Relaxed crystal structures

Co5Ni3 (Im-3m), relaxed in r2SCAN:
{"group": "Im-3m", "cell": {"a": 5.593}, "sites": [["Co", "2a", 0, 0, 0], ["Ni", "6b", 0, 0.5, 0.5], ["Co", "8c", 0.25, 0.25, 0.25]]}

Co2Ni (Cmcm), relaxed in r2SCAN:
{"group": "Cmcm", "cell": {"a": 7.41, "b": 4.304, "c": 3.984}, "sites": [["Ni", "4c", 0, 0.3392, 0.25], ["Co", "8g", 0.3325, 0.3374, 0.25]]}

Co5Ni3 (Pn-3m), relaxed in r2SCAN:
{"group": "Pn-3m", "origin": 1, "cell": {"a": 5.58}, "sites": [["Ni", "2a", 0, 0, 0], ["Ni", "4b", 0.25, 0.25, 0.25], ["Co", "4c", 0.75, 0.75, 0.75], ["Co", "6d", 0, 0.5, 0.5]]}

Co2Ni (P-3m1), relaxed in r2SCAN:
{"group": "P-3m1", "cell": {"a": 3.959, "c": 2.409}, "sites": [["Ni", "1a", 0, 0, 0], ["Co", "2d", "1/3", "2/3", 0.3814]]}

Co8Ni5 (R-3m), relaxed in r2SCAN:
{"group": "R-3m", "cell": {"a": 3.95, "c": 31.369}, "sites": [["Ni", "3a", 0, 0, 0], ["Ni", "6c", 0, 0, 0.0762], ["Ni", "6c", 0, 0, 0.1527], ["Co", "6c", 0, 0, 0.2284], ["Co", "6c", 0, 0, 0.3047], ["Co", "6c", 0, 0, 0.3821], ["Co", "6c", 0, 0, 0.4608]]}
